Relaxed surfaces of Hg2MoO4 (C2/c)

Miller indices refer to the conventional cell with roughly a = 8.7 Å, b = 11.6 Å, c = 4.9 Å, beta = 115.2°. A slab's termination, or an adsorbate's site, needn't be the most stable one. Unless it was free, the lattice is the bulk crystal's, which may come from another functional.

A (010) slab (8 Hg, 4 Mo and 16 O atoms), relaxed in r2SCAN+rVV10:
28
Lattice="4.8857 0 0 -1.2825 7.9119 0 0 0 24.8631" pbc="T T F"
O 4.436 1.126 7.269
O 1.61 6.786 7.269
Mo 3.664 0 8.323
Hg 1.092 2.778 8.271
Hg 0.069 5.134 8.271
O 2.217 1.076 8.961
O -1.056 6.836 8.961
O 4.677 1.079 10.097
O 1.369 6.833 10.097
Mo 1.221 0 10.701
Hg 3.618 2.828 10.786
Hg 2.428 5.084 10.786
O 2.006 1.122 11.786
O -0.845 6.79 11.786
O -0.204 2.834 13.078
O 1.365 5.078 13.078
Hg 3.07 1.128 14.077
Hg 2.976 6.784 14.077
Mo 0.58 3.956 14.162
O 2.01 2.877 14.766
O 4.036 5.035 14.766
O -0.415 2.88 15.902
O 1.575 5.032 15.902
Mo 3.023 3.956 16.54
Hg 0.71 1.178 16.592
Hg 0.45 6.734 16.592
O 2.251 2.83 17.594
O 3.795 5.082 17.594

A (010) slab (8 Hg, 4 Mo and 16 O atoms), relaxed in r2SCAN+rVV10:
28
Lattice="4.8857 0 0 -1.2825 7.9119 0 0 0 25.0022" pbc="T T F"
O 0.186 1.157 7.138
O 0.975 6.755 7.138
Hg 3.739 2.844 7.81
Hg 2.307 5.067 7.81
Mo 1.221 0 8.044
O 2.271 1.011 9.024
O -1.111 6.9 9.024
O -0.198 2.836 10.202
O 1.359 5.076 10.202
Hg 3.048 1.111 11.343
Mo 0.58 3.956 11.292
Hg 2.998 6.801 11.343
O 2 2.896 11.935
O 4.046 5.016 11.935
O -0.443 2.896 13.067
O 1.603 5.016 13.067
Hg 0.605 1.111 13.659
Mo 3.023 3.956 13.71
Hg 0.556 6.801 13.659
O 2.245 2.836 14.8
O 3.801 5.076 14.8
O 4.714 1.011 15.978
O 1.332 6.9 15.978
Mo 3.664 0 16.958
Hg 1.296 2.844 17.192
Hg -0.136 5.067 17.192
O 2.628 1.157 17.865
O 3.418 6.755 17.865

A (22-1) slab (16 Hg, 8 Mo and 32 O atoms), relaxed in r2SCAN+rVV10:
56
Lattice="7.2299 0 0 2.7921 9.6358 0 0 0 27.2631" pbc="T T F"
O 3.925 6.889 7.259
O 5.911 2.493 8.042
O 8.206 4.015 8.313
Hg 5.619 0.407 8.473
O 6.273 5.894 8.579
Hg 7.588 7.598 8.675
Hg 3.057 2.801 8.804
Mo 6.554 4.006 8.826
O 4.352 4.477 8.819
Mo 4.101 6.393 8.862
Hg 2.229 0.403 9.162
O 2.448 6.435 9.476
O 4.848 7.971 9.632
O 7.244 0.667 10.479
O 6.611 3.679 10.536
O 4.714 5.994 11.131
O 7.088 7.558 11.272
Hg 4.45 3.973 11.82
Mo 5.429 7.581 11.811
O 5.144 9.471 11.846
Hg 1.904 6.258 11.914
Hg 3.604 1.58 12.106
O 3.202 8.001 12.105
Mo 0.127 0.233 12.165
Hg 8.24 3.911 12.395
O 5.691 0.281 12.694
O 0.853 1.803 12.914
O 5.541 7.167 13.502
O 6.052 4.078 13.761
O 3.51 9.442 14.349
O 3.111 1.329 14.569
Hg 3.353 7.334 14.868
Mo 1.444 1.377 15.098
Hg 5.197 0.03 15.157
O 1.161 3.245 15.159
Hg 2.46 4.987 15.349
O 6.449 1.774 15.417
Hg 7.143 7.273 15.443
Mo 6.164 3.664 15.452
O 4.505 3.688 15.991
O 6.879 5.252 16.133
O 4.982 7.567 16.728
O 1.557 0.942 16.784
O 6.745 3.275 17.631
O 1.915 4.811 17.787
Hg 6.572 1.206 18.102
Mo 7.492 4.852 18.401
O 7.241 6.769 18.444
Mo 5.04 7.24 18.437
Hg 8.536 8.444 18.459
Hg 4.005 3.647 18.588
O 5.32 5.352 18.684
Hg 3.182 1.203 18.79
O 3.387 7.231 18.95
O 5.682 8.752 19.221
O 7.668 4.356 20.004

A (20-1) slab (12 Hg, 6 Mo and 24 O atoms), relaxed in r2SCAN+rVV10:
42
Lattice="7.651 0 0 -1.0738 7.5753 0 0 0 26.82" pbc="T T F"
O 1.96 5.892 7.562
O 1.858 3.172 8.165
Hg 0.186 1.861 8.419
Hg 5.19 7.404 8.702
Mo 2.454 4.793 8.755
O 4.235 5.522 8.974
O 6.528 3.839 9.246
O 3.794 3.393 9.999
O 1.491 5.202 10.164
Hg 2.914 1.526 10.445
Mo 5.402 4.298 10.462
Hg 0.236 7.15 10.816
O 6.037 6.022 10.937
O 5.121 0.422 11.055
O 5.883 3.315 11.833
O 3.893 5.298 11.954
Hg 2.051 4.213 12.359
Mo 4.545 6.999 12.396
Hg 0.351 2.328 12.693
O 7.212 0.317 12.905
O 0.735 6.181 13.149
O 3.43 7.428 13.671
O 5.678 5.717 13.915
Hg 4.888 3.706 14.127
Mo -0.38 6.611 14.424
Hg 3.188 1.821 14.461
O 1.346 0.736 14.866
O 7.007 2.719 14.987
O 0.118 5.612 15.765
O 6.853 0.013 15.883
Hg 3.929 6.459 16.004
Mo -0.163 1.736 16.358
Hg 2.326 4.509 16.375
O 3.748 0.832 16.656
O 1.446 2.642 16.821
O 6.363 2.196 17.574
O 1.004 0.512 17.846
Mo 2.786 1.241 18.065
Hg 6.626 6.206 18.118
Hg 5.053 4.173 18.401
O 3.381 2.862 18.655
O 3.279 0.142 19.258

A (11-1) slab (12 Hg, 6 Mo and 24 O atoms), relaxed in r2SCAN+rVV10:
42
Lattice="7.2299 0 0 -3.2204 6.9402 0 0 0 29.1778" pbc="T T F"
O 4.657 3.327 7.362
O 5.561 0.67 7.654
Mo 4.916 2.121 8.522
Hg 2.161 5.717 8.599
O 3.324 1.768 9.219
O -1.26 2.987 9.786
Hg 1.696 3.501 9.777
O 5.801 0.481 10.367
Hg -1.198 5.033 10.486
O 0.967 1.924 11.052
Hg 3.007 0.342 11.187
Mo 6.514 1.508 11.618
O 3.822 4.467 11.682
O 4.413 1.721 12.122
O -0.992 3.23 12.515
O 6.813 0.415 12.929
Mo 4.095 3.403 13.016
Hg 0.391 4.572 13.491
O 2.463 3.057 13.563
Hg 1.354 6.803 14.286
O 4.784 4.474 14.366
O 4.807 1.951 14.812
Hg -2.214 6.561 14.892
O -0.102 3.367 15.615
Hg 1.97 1.853 15.687
Mo 5.495 3.022 16.162
O 2.777 6.009 16.249
O 3.353 3.195 16.663
O -2.052 4.704 17.056
O 5.768 1.958 17.496
Mo 3.077 4.916 17.56
Hg -0.647 6.082 17.991
O 1.393 4.5 18.126
Hg 3.558 1.392 18.692
O 3.789 5.943 18.811
Hg 0.664 2.923 19.401
O 3.62 3.438 19.392
O -0.964 4.657 19.958
Hg 0.199 0.708 20.579
Mo 4.674 4.304 20.656
O 4.03 5.755 21.524
O 4.933 3.098 21.816

A (010) slab (12 Hg, 6 Mo and 24 O atoms), relaxed in r2SCAN+rVV10 with the first 18 atoms held:
42
Lattice="4.8857 0 0 -1.2825 7.9119 0 0 0 30.6404" pbc="T T F"
O 1.99 1.134 11.796
O -0.83 6.778 11.796
O -0.189 2.822 13.067
O 1.349 5.09 13.067
Hg 3.035 1.11 14.078
Mo 0.58 3.956 14.146
Hg 3.011 6.802 14.078
O 2.022 2.892 14.754
O 4.024 5.02 14.754
O -0.42 2.892 15.886
O 1.581 5.02 15.886
Mo 3.023 3.956 16.494
Hg 0.592 1.11 16.562
Hg 0.568 6.802 16.562
O 2.254 2.822 17.573
O 3.792 5.09 17.573
O 4.433 1.134 18.845
O 1.613 6.778 18.845
O 4.435 1.128 7.281
O 1.611 6.784 7.281
Mo 3.664 0 8.334
Hg 1.091 2.779 8.284
Hg 0.069 5.133 8.284
O 2.216 1.076 8.973
O -1.056 6.836 8.973
O 4.675 1.074 10.108
O 1.371 6.838 10.108
Mo 1.221 0 10.711
Hg 3.616 2.828 10.797
Hg 2.43 5.084 10.797
Hg 1.174 2.828 19.844
Hg -0.013 5.084 19.844
Mo 3.664 0 19.929
O 2.232 1.074 20.532
O -1.072 6.838 20.532
O 4.659 1.076 21.667
O 1.387 6.836 21.667
Mo 1.221 0 22.307
Hg 3.534 2.779 22.356
Hg 2.512 5.133 22.356
O 1.992 1.128 23.359
O -0.831 6.784 23.359
